Computed properties of Li3AgH4Se2S2 (P2)

This crystal was modelled from LiHSe (Ama2; itself a constructed crystal) by replacing 25% of the Li by Na in an ordered pattern, then replacing Na by Ag, then making a 2 + 2 superlattice of Se and S (001) planes (on the ordered crystal's own axes).

Our DFT code relaxed the cell in HSE06, with our DFT code's soft PAW datasets, plane waves to 420 eV, Gaussian smearing of 0.02 eV. A copy was also relaxed with r2SCAN (our DFT code) and the machine-learned potential PET-OMat-S.

Computing times, on virtual CPUs of a shared AMD EPYC server
Method | k-points | One run
HSE06 (our DFT code) | 4×4×2 | 90 s on 4 CPUs
r2SCAN (our DFT code) | 4×4×2 | 79 s on 1 CPU
rSCAN (VASP) | 4×4×2 | not given
LMBJ (VASP) | 4×4×2 | not given
HSEsol (our DFT code) | 3×3×2 | 1.7 min on 2 CPUs
PET-OMat-S | n/a | under 1 s on 1 CPU
One run is the wall time to compute the 24-atom cell from scratch, at fixed geometry with those k-points, plus any analysis of its bands, orbitals and charges, which differs between methods. Semilocal runs correct the energies, forces and stresses of HSEsol (our DFT code) for a coarse k-mesh, and a single run's time leaves them out.

The formation energy's elemental references include the S8 molecule.

Monoclinic, P2 (No. 3), with a = 5.818 Å, b = 5.789 Å, c = 12.618 Å, β = 92.1°
H 2e (0.084, 0.446, 0.6160), 2e (0.065, 0.451, 0.1134), 2e (0.434, 0.931, 0.3797), 2e (0.542, 0.931, 0.1171)
Ag 1a (0, 0.967, 0), 1b (0, 0.985, 1/2)
Li 1c (1/2, 0.482, 0), 1d (1/2, 0.504, 1/2), 2e (0.010, 0.018, 0.7398), 2e (0.491, 0.505, 0.2606)
S 2e (0.245, 0.280, 0.6217), 2e (0.268, 0.770, 0.3747)
Se 2e (0.236, 0.268, 0.1329), 2e (0.725, 0.759, 0.1352)

Property | Method and value
Band gap (eV) | HSE06 gives 3.61, r2SCAN gives 2.94
Formation energy (eV/atom) | HSE06 gives −0.625, r2SCAN gives −0.632, PET-OMat-S gives −0.565
Volume per atom (Å³) | HSE06 gives 17.70, r2SCAN gives 17.45, PET-OMat-S gives 17.86
Harmonic-mean electron mass (m_e) | HSE06 gives 0.399, r2SCAN gives 0.412

In HSE06 the gap is direct in this ordered cell. LMBJ in the program VASP disagrees on the harmonic-mean electron mass, giving 0.629 m_e.

At 0 K, PBEsol in our DFT code finds it unstable against strain.